Relaxed structures from a DFT study of Zr at the coincidence interface of Mo(110) with Al-terminated α-Al2O3(0001)

They can include metastable forms and reference structures, such as a clean host or a free molecule. Learned potentials proposed many of the starting structures, and made any amorphous part.

A periodic cell (Al32Mo69O48Zr), relaxed in r2SCAN with the first 27 atoms held:
150
Lattice="6.3667 5.1451 0 -5.4572 7.7176 0 0.1768 0.0924 24.0714" pbc="T T T"
O 5.239 6.445 20.442
O 1.099 3.025 20.467
O 3.167 4.872 20.519
O 0.704 5.77 20.513
O -1.648 6.896 20.548
O 0.429 8.667 20.546
O -2.083 9.647 20.523
O 0.149 11.355 20.457
O -1.373 4.248 20.568
O 2.981 7.551 20.59
O -4.165 8.044 20.561
O 2.474 10.257 20.609
Al -0.515 2.808 21.089
Al 4.003 3.462 21.083
Al -3.272 6.664 21.111
Al 1.34 7.282 21.09
Mo -1.256 5.036 23.339
Mo 3.264 7.663 23.337
Mo 2.335 2.534 23.378
Mo 1.412 5.126 23.393
Mo -4.881 7.73 23.399
Mo 2.358 10.253 23.37
Mo 4.191 5.142 23.454
Mo -2.11 7.685 23.47
Mo -0.348 10.283 23.501
Mo 0.545 7.733 23.584
Mo -0.367 2.527 23.663
Mo 1.321 1.163 1.514
Mo 3.097 3.749 1.481
Mo -2.363 3.763 1.496
Mo 0.401 3.775 1.538
Mo -3.239 6.319 1.474
Mo -0.53 6.31 1.527
Mo 2.208 6.331 1.499
Mo -1.447 8.919 1.542
Mo 1.325 8.899 1.533
Mo 0.406 11.469 1.489
Mo 4.903 6.297 1.567
Mo -1.429 5.042 3.739
Mo 1.311 5.041 3.746
Mo 4.037 5.04 3.744
Mo -5.055 7.614 3.748
Mo 0.401 7.614 3.75
Mo -0.514 10.194 3.743
Mo 2.216 10.194 3.745
Mo -0.506 2.473 3.752
Mo 2.217 2.472 3.756
Mo -2.329 7.616 3.755
Mo 3.122 7.625 3.76
Mo 1.317 1.2 5.974
Mo -2.317 3.768 5.968
Mo 0.405 3.777 5.97
Mo 3.15 3.773 5.985
Mo -3.223 6.341 5.965
Mo -0.49 6.346 5.978
Mo 2.23 6.338 5.968
Mo 4.949 6.337 5.975
Mo -1.41 8.913 5.965
Mo 1.312 8.912 5.983
Mo 0.417 11.476 5.974
Mo -0.492 2.501 8.177
Mo 2.256 2.485 8.157
Mo -1.399 5.074 8.19
Mo 1.351 5.067 8.224
Mo 4.067 5.061 8.175
Mo -5.066 7.621 8.172
Mo -2.311 7.629 8.182
Mo 0.424 7.645 8.156
Mo 3.149 7.632 8.208
Mo -0.49 10.191 8.225
Mo 2.24 10.193 8.188
Mo 1.261 1.206 10.326
Mo -2.287 3.807 10.394
Mo 0.492 3.82 10.405
Mo -3.197 6.394 10.411
Mo -0.485 6.414 10.419
Mo 2.23 6.401 10.362
Mo -1.39 8.862 10.444
Mo 0.594 11.518 10.397
Mo 4.952 6.36 10.461
Mo 1.359 8.923 10.491
Zr 3.284 3.767 10.654
Mo -0.483 2.611 12.373
Mo -1.387 5.079 12.39
Mo 2.372 10.331 12.442
Mo 2.058 1.872 12.458
Al 2.95 7.667 12.852
Al 6.028 5.063 13.134
Al 1.619 4.65 13.207
Al -0.961 8.473 13.286
O 0.419 1.536 13.947
O 2.28 6.209 13.884
O 4.4 7.611 13.937
O 1.901 8.786 13.925
O -0.024 4.353 13.966
O 4.546 4.966 14.047
O -0.25 7.014 14.007
O -2.659 8.355 14.028
O 1.602 11.563 13.974
O 2.422 3.246 14.063
O -2.335 5.569 14.07
O -0.417 9.942 14.102
Al 4.05 3.484 14.934
Al -3.27 6.81 14.964
Al 1.252 7.356 14.966
Al -0.591 2.875 15.073
Al 3.763 6.183 15.241
Al -0.868 5.673 15.299
Al 0.997 10.099 15.281
Al 1.927 1.784 15.375
O 3.168 4.677 16.143
O 0.737 5.945 16.144
O -4.112 7.934 16.148
O 0.871 3.041 16.199
O -1.383 4.079 16.171
O 5.281 6.616 16.182
O -1.85 6.935 16.226
O 2.732 7.515 16.158
O 0.479 8.525 16.193
O -1.985 9.839 16.225
O 2.548 10.484 16.183
O 0.004 11.393 16.213
Al 3.396 9.076 17.045
Al 1.604 4.59 17.058
Al 6.135 5.214 17.056
Al -1.125 8.444 17.094
Al -0.458 2.836 17.633
Al 4.09 3.466 17.561
Al -3.193 6.678 17.592
Al 1.356 7.34 17.57
O 0.404 1.419 18.342
O 4.752 5.02 18.331
O 2.471 3.376 18.357
O 0.21 4.391 18.351
O -2.348 5.296 18.403
O 2.215 5.954 18.361
O -0.26 7.212 18.384
O 4.284 7.884 18.383
O -2.53 8.226 18.381
O 2.037 8.87 18.383
O -0.524 9.773 18.374
O 1.567 11.713 18.385
Al 1.908 1.76 19.398
Al -0.796 5.645 19.414
Al 3.757 6.282 19.385
Al 1 10.11 19.413
Al 1.649 4.523 19.631
Al 6.165 5.148 19.637
Al -1.104 8.386 19.679
Al 3.471 9.05 19.677

A slab (Al32Mo69O48Zr), relaxed in r2SCAN with the first 27 atoms held:
150
Lattice="6.3667 5.1451 0 -5.4572 7.7176 0 0 0 35.6" pbc="T T F"
O 1.099 3.025 13.116
O 5.239 6.445 13.091
O 0.149 11.355 13.106
O -1.373 4.248 13.217
O 3.167 4.872 13.168
O 0.704 5.77 13.162
O -1.648 6.896 13.197
O 2.981 7.551 13.239
O -4.165 8.044 13.21
O 0.429 8.667 13.195
O -2.083 9.647 13.171
O 2.474 10.257 13.258
Al -0.515 2.808 13.738
Al 4.003 3.462 13.732
Al 1.34 7.282 13.739
Al -3.272 6.664 13.76
Mo 2.335 2.534 16.026
Mo -1.256 5.036 15.988
Mo 1.412 5.126 16.042
Mo -4.881 7.73 16.048
Mo 3.264 7.663 15.986
Mo 2.358 10.253 16.019
Mo 4.191 5.142 16.103
Mo -2.11 7.685 16.119
Mo 0.545 7.733 16.233
Mo -0.348 10.283 16.15
Mo -0.367 2.527 16.312
Al 1.685 4.624 6.51
Al 6.235 5.263 6.5
Al -1.048 8.481 6.504
Al 3.499 9.127 6.514
O 2.569 3.195 6.646
O 0.497 1.675 6.664
O 0.028 4.401 6.686
O 4.578 5.042 6.676
O -2.232 5.535 6.676
O 2.314 6.181 6.669
O -0.164 7.057 6.665
O 4.385 7.702 6.653
O -2.702 8.254 6.683
O 1.845 8.899 6.694
O -0.41 10.032 6.669
O 1.659 11.553 6.659
Al 4.071 3.538 7.548
Al -0.478 2.894 7.553
Al -3.207 6.753 7.563
Al 1.34 7.395 7.566
Al 1.954 1.799 7.814
Al -0.776 5.657 7.825
Al 3.773 6.303 7.813
Al 1.044 10.157 7.826
O 0.932 3.06 8.835
O -1.36 4.055 8.811
O 3.187 4.698 8.789
O 0.764 5.971 8.831
O 5.309 6.617 8.82
O -4.087 7.906 8.801
O 0.462 8.551 8.822
O -1.965 9.823 8.826
O 2.582 10.464 8.842
O 0.022 11.415 8.839
O -1.8 6.912 8.855
O 2.75 7.563 8.853
Al 1.613 4.587 9.694
Al 6.155 5.235 9.693
Al -1.126 8.442 9.715
Al 3.43 9.085 9.72
Al -0.458 2.836 10.157
Al 4.092 3.468 10.153
Al -3.196 6.685 10.169
Al 1.35 7.338 10.168
O 0.399 1.43 10.992
O 2.493 3.373 11.015
O 0.218 4.381 11.002
O 4.761 5.015 10.982
O 2.218 5.961 11.027
O -0.249 7.217 11.05
O 4.309 7.889 11.043
O -2.524 8.224 11.027
O -0.529 9.782 11.023
O 1.581 11.708 11.044
O -2.349 5.306 11.06
O 2.038 8.868 11.052
Al 1.914 1.779 11.99
Al -0.788 5.644 12.014
Al 3.771 6.29 11.987
Al 1.005 10.122 12.015
Al 1.652 4.528 12.254
Al 6.171 5.154 12.259
Al -1.102 8.386 12.297
Al 3.473 9.05 12.308
Mo 1.487 1.242 18.241
Mo -2.202 3.844 18.224
Mo 3.261 3.83 18.206
Mo -3.074 6.402 18.201
Mo 2.372 6.409 18.224
Mo 0.57 11.55 18.217
Mo 0.564 3.854 18.265
Mo -0.365 6.392 18.251
Mo 5.071 6.382 18.287
Mo -1.282 9 18.267
Mo 1.491 8.979 18.256
Mo -0.354 2.545 20.477
Mo 2.37 2.543 20.484
Mo -1.274 5.118 20.47
Mo 1.462 5.116 20.475
Mo 4.189 5.114 20.476
Mo -4.898 7.687 20.48
Mo -2.175 7.684 20.482
Mo 0.556 7.69 20.482
Mo 3.279 7.698 20.487
Mo -0.361 10.265 20.468
Mo 2.371 10.269 20.476
Mo 1.457 1.251 22.706
Mo -2.173 3.824 22.699
Mo 0.553 3.835 22.706
Mo 3.29 3.835 22.706
Mo -3.08 6.404 22.707
Mo -0.358 6.407 22.706
Mo 2.368 6.404 22.704
Mo 5.096 6.397 22.704
Mo -1.272 8.983 22.714
Mo 1.453 8.981 22.719
Mo 0.563 11.543 22.708
Mo -0.353 2.546 24.932
Mo 2.368 2.543 24.936
Mo -1.262 5.116 24.928
Mo 1.48 5.14 24.937
Mo 4.192 5.114 24.907
Mo -4.927 7.673 24.928
Mo 0.551 7.695 24.918
Mo 3.278 7.667 24.942
Mo 2.389 10.261 24.924
Mo -2.174 7.691 24.956
Mo -0.373 10.265 24.952
Mo 3.262 3.821 27.149
Mo -0.379 6.39 27.128
Mo 2.381 6.413 27.092
Mo 5.135 6.417 27.123
Mo 1.443 8.944 27.086
Mo 0.584 11.546 27.095
Mo 1.488 1.238 27.185
Mo -2.183 3.848 27.199
Mo 0.583 3.842 27.164
Mo -3.104 6.41 27.165
Mo -1.286 8.963 27.151
Mo 2.26 2.539 29.051
Mo -0.304 2.599 29.082
Mo -1.252 5.057 29.087
Zr 2.389 10.001 29.274

A slab (Al32Mo69O48Zr), relaxed in r2SCAN with the first 27 atoms held:
150
Lattice="6.3667 5.1451 0 -5.4572 7.7176 0 0 0 35.6" pbc="T T F"
O 1.099 3.025 13.116
O 5.239 6.445 13.091
O 0.149 11.355 13.106
O -1.373 4.248 13.217
O 3.167 4.872 13.168
O 0.704 5.77 13.162
O -1.648 6.896 13.197
O 2.981 7.551 13.239
O -4.165 8.044 13.21
O 0.429 8.667 13.195
O -2.083 9.647 13.171
O 2.474 10.257 13.258
Al -0.515 2.808 13.738
Al 4.003 3.462 13.732
Al 1.34 7.282 13.739
Al -3.272 6.664 13.76
Mo 2.335 2.534 16.026
Mo -1.256 5.036 15.988
Mo 1.412 5.126 16.042
Mo -4.881 7.73 16.048
Mo 3.264 7.663 15.986
Mo 2.358 10.253 16.019
Mo 4.191 5.142 16.103
Mo -2.11 7.685 16.119
Mo 0.545 7.733 16.233
Mo -0.348 10.283 16.15
Mo -0.367 2.527 16.312
Al 1.685 4.624 6.51
Al 6.235 5.263 6.499
Al -1.048 8.481 6.503
Al 3.499 9.127 6.513
O 2.569 3.195 6.645
O 0.497 1.675 6.663
O 0.028 4.401 6.685
O 4.578 5.043 6.674
O -2.232 5.535 6.675
O 2.314 6.181 6.668
O -0.164 7.057 6.664
O 4.385 7.702 6.651
O -2.702 8.254 6.682
O 1.844 8.899 6.692
O -0.41 10.033 6.668
O 1.659 11.553 6.658
Al 4.071 3.538 7.546
Al -0.478 2.894 7.552
Al -3.207 6.753 7.561
Al 1.34 7.395 7.564
Al 1.954 1.799 7.812
Al -0.776 5.657 7.823
Al 3.773 6.303 7.812
Al 1.044 10.157 7.824
O 0.932 3.061 8.833
O -1.36 4.055 8.809
O 3.187 4.698 8.787
O 0.764 5.971 8.83
O 5.309 6.617 8.819
O -4.088 7.906 8.8
O 0.461 8.551 8.82
O -1.965 9.823 8.824
O 2.583 10.464 8.841
O 0.022 11.415 8.838
O -1.801 6.913 8.854
O 2.75 7.563 8.851
Al 1.613 4.588 9.693
Al 6.155 5.235 9.692
Al -1.127 8.442 9.714
Al 3.43 9.085 9.719
Al -0.458 2.836 10.156
Al 4.092 3.468 10.151
Al -3.196 6.686 10.168
Al 1.35 7.338 10.167
O 0.399 1.43 10.991
O 2.493 3.373 11.014
O 0.218 4.382 11.001
O 4.761 5.015 10.98
O 2.218 5.961 11.026
O -0.249 7.217 11.048
O 4.309 7.889 11.042
O -2.524 8.224 11.026
O -0.528 9.782 11.022
O 1.58 11.708 11.043
O -2.349 5.306 11.059
O 2.038 8.868 11.051
Al 1.915 1.78 11.989
Al -0.788 5.644 12.014
Al 3.771 6.29 11.986
Al 1.005 10.122 12.014
Al 1.652 4.528 12.254
Al 6.171 5.154 12.259
Al -1.102 8.386 12.297
Al 3.473 9.05 12.307
Mo 1.486 1.242 18.243
Mo -2.201 3.845 18.225
Mo 3.261 3.832 18.206
Mo -3.074 6.401 18.201
Mo 2.373 6.411 18.224
Mo 0.568 11.548 18.218
Mo 0.565 3.856 18.265
Mo -0.364 6.393 18.252
Mo 5.073 6.382 18.286
Mo -1.285 9.001 18.265
Mo 1.491 8.98 18.256
Mo -0.355 2.549 20.477
Mo 2.372 2.545 20.485
Mo -1.274 5.119 20.471
Mo 1.465 5.118 20.476
Mo 4.191 5.114 20.473
Mo -4.897 7.692 20.48
Mo -2.175 7.688 20.486
Mo 0.554 7.691 20.477
Mo 3.281 7.697 20.484
Mo -0.358 10.269 20.465
Mo 2.372 10.27 20.477
Mo 1.455 1.259 22.704
Mo -2.171 3.828 22.706
Mo 0.556 3.831 22.704
Mo 3.293 3.836 22.706
Mo -3.082 6.41 22.7
Mo -0.353 6.406 22.703
Mo 2.369 6.401 22.698
Mo 5.098 6.4 22.716
Mo -1.277 8.985 22.714
Mo 1.457 8.984 22.711
Mo 0.566 11.548 22.713
Mo -0.349 2.54 24.94
Mo -1.269 5.116 24.901
Mo 1.494 5.14 24.93
Mo 4.196 5.117 24.916
Mo -4.904 7.669 24.945
Mo -2.174 7.718 24.926
Mo 0.553 7.704 24.895
Mo 3.277 7.671 24.945
Mo 2.384 10.26 24.939
Mo 2.365 2.551 24.951
Mo -0.368 10.286 24.959
Mo -0.334 6.461 27.025
Mo 2.404 6.426 27.093
Mo 5.144 6.387 27.118
Mo 1.406 8.997 27.084
Mo 0.569 11.554 27.122
Mo 1.502 1.244 27.205
Mo -2.186 3.806 27.198
Mo 3.254 3.823 27.157
Mo 0.532 3.881 27.192
Mo -3.05 6.371 27.209
Mo -1.283 8.982 27.157
Mo 2.764 9.889 28.984
Mo 2.241 2.567 29.075
Mo -0.276 2.656 29.085
Zr -0.883 5.443 29.311

A slab (Al32Mo69O48Zr), relaxed in r2SCAN with the first 27 atoms held:
150
Lattice="6.3667 5.1451 0 -5.4572 7.7176 0 0 0 35.6" pbc="T T F"
O 1.099 3.025 13.116
O 5.239 6.445 13.091
O 0.149 11.355 13.106
O -1.373 4.248 13.217
O 3.167 4.872 13.168
O 0.704 5.77 13.162
O -1.648 6.896 13.197
O 2.981 7.551 13.239
O -4.165 8.044 13.21
O 0.429 8.667 13.195
O -2.083 9.647 13.171
O 2.474 10.257 13.258
Al -0.515 2.808 13.738
Al 4.003 3.462 13.732
Al 1.34 7.282 13.739
Al -3.272 6.664 13.76
Mo 2.335 2.534 16.026
Mo -1.256 5.036 15.988
Mo 1.412 5.126 16.042
Mo -4.881 7.73 16.048
Mo 3.264 7.663 15.986
Mo 2.358 10.253 16.019
Mo 4.191 5.142 16.103
Mo -2.11 7.685 16.119
Mo 0.545 7.733 16.233
Mo -0.348 10.283 16.15
Mo -0.367 2.527 16.312
Al 1.685 4.624 6.51
Al 6.235 5.263 6.5
Al -1.048 8.481 6.503
Al 3.499 9.127 6.514
O 2.569 3.195 6.646
O 0.497 1.675 6.664
O 0.028 4.401 6.686
O 4.578 5.042 6.675
O -2.232 5.535 6.676
O 2.314 6.181 6.669
O -0.164 7.057 6.665
O 4.385 7.702 6.652
O -2.702 8.254 6.683
O 1.844 8.899 6.693
O -0.41 10.033 6.669
O 1.659 11.553 6.659
Al 4.071 3.538 7.548
Al -0.478 2.894 7.553
Al -3.207 6.753 7.563
Al 1.34 7.395 7.566
Al 1.954 1.799 7.814
Al -0.776 5.657 7.825
Al 3.773 6.303 7.813
Al 1.044 10.157 7.826
O 0.932 3.061 8.835
O -1.36 4.055 8.811
O 3.187 4.698 8.788
O 0.764 5.972 8.831
O 5.309 6.617 8.82
O -4.088 7.907 8.801
O 0.462 8.551 8.822
O -1.965 9.823 8.826
O 2.582 10.464 8.842
O 0.022 11.415 8.839
O -1.801 6.913 8.855
O 2.75 7.563 8.853
Al 1.613 4.588 9.694
Al 6.155 5.235 9.693
Al -1.127 8.442 9.715
Al 3.43 9.085 9.72
Al -0.458 2.836 10.157
Al 4.092 3.468 10.153
Al -3.196 6.686 10.169
Al 1.35 7.338 10.168
O 0.399 1.43 10.992
O 2.493 3.373 11.015
O 0.218 4.382 11.002
O 4.761 5.015 10.982
O 2.218 5.961 11.027
O -0.249 7.217 11.05
O 4.309 7.889 11.043
O -2.524 8.224 11.027
O -0.529 9.782 11.023
O 1.581 11.708 11.044
O -2.349 5.306 11.06
O 2.038 8.868 11.052
Al 1.915 1.78 11.99
Al -0.788 5.644 12.014
Al 3.77 6.29 11.987
Al 1.005 10.122 12.015
Al 1.652 4.528 12.254
Al 6.171 5.154 12.259
Al -1.102 8.386 12.297
Al 3.473 9.05 12.308
Mo 1.485 1.243 18.241
Mo -2.203 3.848 18.221
Mo 3.261 3.834 18.206
Mo -3.075 6.404 18.198
Mo 2.372 6.412 18.224
Mo 0.567 11.55 18.219
Mo 0.565 3.856 18.261
Mo -0.366 6.392 18.252
Mo 5.072 6.385 18.288
Mo -1.284 9.001 18.267
Mo 1.49 8.98 18.256
Mo -0.362 2.548 20.476
Mo 2.37 2.549 20.488
Mo -1.271 5.122 20.466
Mo 1.463 5.12 20.479
Mo 4.185 5.116 20.476
Mo -4.898 7.691 20.476
Mo -2.175 7.691 20.482
Mo 0.555 7.695 20.483
Mo 3.277 7.698 20.49
Mo -0.36 10.272 20.462
Mo 2.37 10.27 20.48
Mo 1.453 1.26 22.694
Mo -2.18 3.826 22.707
Mo 0.551 3.845 22.708
Mo 3.294 3.836 22.705
Mo -3.081 6.408 22.696
Mo -0.356 6.416 22.703
Mo 2.369 6.406 22.703
Mo 5.1 6.4 22.705
Mo -1.272 8.984 22.718
Mo 1.447 8.984 22.709
Mo 0.554 11.549 22.716
Mo -0.355 2.539 24.907
Mo 2.361 2.546 24.933
Mo -1.272 5.134 24.906
Mo 1.472 5.131 24.927
Mo 4.157 5.137 24.943
Mo -4.911 7.67 24.924
Mo -2.174 7.72 24.925
Mo 0.582 7.68 24.944
Mo 3.268 7.686 24.929
Mo -0.359 10.269 24.948
Mo 2.378 10.273 24.929
Mo -2.168 3.813 27.127
Mo 3.279 3.764 27.137
Mo 0.542 3.86 27.127
Mo -0.446 6.395 27.111
Mo 5.186 6.425 27.111
Mo -1.28 8.972 27.128
Mo 1.461 9.053 27.139
Mo 0.561 11.563 27.123
Mo 1.488 1.258 27.184
Mo -3.113 6.414 27.182
Zr 2.37 6.409 27.513
Mo -0.32 2.627 29.088
Mo 2.219 2.629 29.058
Mo -1.306 5.047 29.088
Mo 2.52 10.19 29.055

A slab (Al32Mo70O48Zr), relaxed in r2SCAN with the first 27 atoms held:
151
Lattice="6.3667 5.1451 0 -5.4572 7.7176 0 0 0 35.6" pbc="T T F"
O 1.099 3.025 13.116
O 5.239 6.445 13.091
O 0.149 11.355 13.106
O -1.373 4.248 13.217
O 3.167 4.872 13.168
O 0.704 5.77 13.162
O -1.648 6.896 13.197
O 2.981 7.551 13.239
O -4.165 8.044 13.21
O 0.429 8.667 13.195
O -2.083 9.647 13.171
O 2.474 10.257 13.258
Al -0.515 2.808 13.738
Al 4.003 3.462 13.732
Al 1.34 7.282 13.739
Al -3.272 6.664 13.76
Mo 2.335 2.534 16.026
Mo -1.256 5.036 15.988
Mo 1.412 5.126 16.042
Mo -4.881 7.73 16.048
Mo 3.264 7.663 15.986
Mo 2.358 10.253 16.019
Mo 4.191 5.142 16.103
Mo -2.11 7.685 16.119
Mo 0.545 7.733 16.233
Mo -0.348 10.283 16.15
Mo -0.367 2.527 16.312
Al 1.684 4.624 6.509
Al 6.235 5.263 6.5
Al -1.047 8.48 6.504
Al 3.499 9.127 6.514
O 2.569 3.195 6.647
O 0.497 1.674 6.664
O 0.028 4.4 6.686
O 4.578 5.042 6.676
O -2.232 5.534 6.677
O 2.315 6.18 6.67
O -0.163 7.056 6.665
O 4.385 7.701 6.653
O -2.702 8.253 6.683
O 1.845 8.899 6.694
O -0.41 10.032 6.67
O 1.659 11.553 6.66
Al 4.071 3.538 7.548
Al -0.478 2.893 7.553
Al -3.206 6.752 7.563
Al 1.34 7.395 7.566
Al 1.954 1.799 7.814
Al -0.776 5.657 7.826
Al 3.773 6.302 7.814
Al 1.045 10.157 7.826
O 0.932 3.06 8.835
O -1.36 4.054 8.812
O 3.188 4.697 8.79
O 0.764 5.971 8.832
O 5.309 6.617 8.82
O -4.087 7.906 8.802
O 0.462 8.55 8.823
O -1.965 9.822 8.826
O 2.583 10.464 8.843
O 0.023 11.415 8.839
O -1.8 6.912 8.856
O 2.75 7.562 8.853
Al 1.613 4.587 9.694
Al 6.155 5.234 9.694
Al -1.126 8.442 9.715
Al 3.43 9.084 9.721
Al -0.458 2.836 10.157
Al 4.092 3.468 10.153
Al -3.196 6.685 10.169
Al 1.35 7.337 10.168
O 0.399 1.429 10.992
O 2.493 3.373 11.015
O 0.218 4.381 11.002
O 4.761 5.015 10.982
O 2.218 5.961 11.028
O 4.309 7.889 11.043
O -2.524 8.224 11.027
O -0.528 9.782 11.023
O 1.581 11.708 11.044
O -2.349 5.306 11.06
O -0.249 7.216 11.05
O 2.038 8.868 11.052
Al 1.915 1.78 11.989
Al -0.787 5.644 12.014
Al 3.771 6.29 11.988
Al 1.005 10.123 12.015
Al 1.652 4.528 12.255
Al 6.171 5.154 12.259
Al -1.101 8.386 12.298
Al 3.473 9.05 12.308
Mo 1.485 1.239 18.243
Mo -2.202 3.843 18.224
Mo 3.26 3.829 18.206
Mo -3.077 6.398 18.199
Mo 2.372 6.408 18.224
Mo 0.567 11.546 18.219
Mo 0.564 3.852 18.264
Mo -0.367 6.389 18.252
Mo 5.072 6.379 18.285
Mo -1.284 8.998 18.265
Mo 1.49 8.977 18.255
Mo -0.358 2.544 20.479
Mo 2.372 2.541 20.487
Mo -1.275 5.114 20.467
Mo 1.461 5.11 20.474
Mo 4.188 5.109 20.474
Mo -4.899 7.684 20.478
Mo -2.176 7.684 20.485
Mo 0.554 7.686 20.483
Mo 3.277 7.689 20.483
Mo -0.359 10.264 20.465
Mo 2.373 10.265 20.478
Mo 1.456 1.25 22.704
Mo -2.181 3.823 22.709
Mo 0.544 3.825 22.703
Mo 3.293 3.824 22.707
Mo -3.083 6.401 22.703
Mo -0.354 6.404 22.702
Mo 2.374 6.392 22.7
Mo 5.1 6.387 22.706
Mo -1.279 8.972 22.715
Mo 1.447 8.973 22.71
Mo 0.558 11.538 22.715
Mo -0.358 2.526 24.938
Mo 2.37 2.537 24.944
Mo -1.281 5.118 24.926
Mo 1.462 5.116 24.911
Mo 4.199 5.102 24.919
Mo -4.912 7.676 24.946
Mo -2.168 7.702 24.935
Mo 0.551 7.684 24.891
Mo 3.28 7.675 24.918
Mo 2.367 10.255 24.94
Mo -0.357 10.256 24.974
Mo 2.389 6.399 27.041
Mo 0.529 3.84 27.111
Mo -3.118 6.418 27.149
Mo 5.124 6.373 27.138
Mo -1.247 8.947 27.095
Mo 1.484 8.973 27.144
Mo 1.468 1.282 27.203
Mo -2.18 3.79 27.179
Mo 3.263 3.822 27.203
Mo -0.381 6.407 27.169
Mo 0.556 11.567 27.171
Mo 2.431 10.268 29.011
Mo 2.264 2.59 29.143
Mo -1.324 5.082 29.143
Mo -0.258 2.702 29.166
Zr 1.507 5.233 29.337
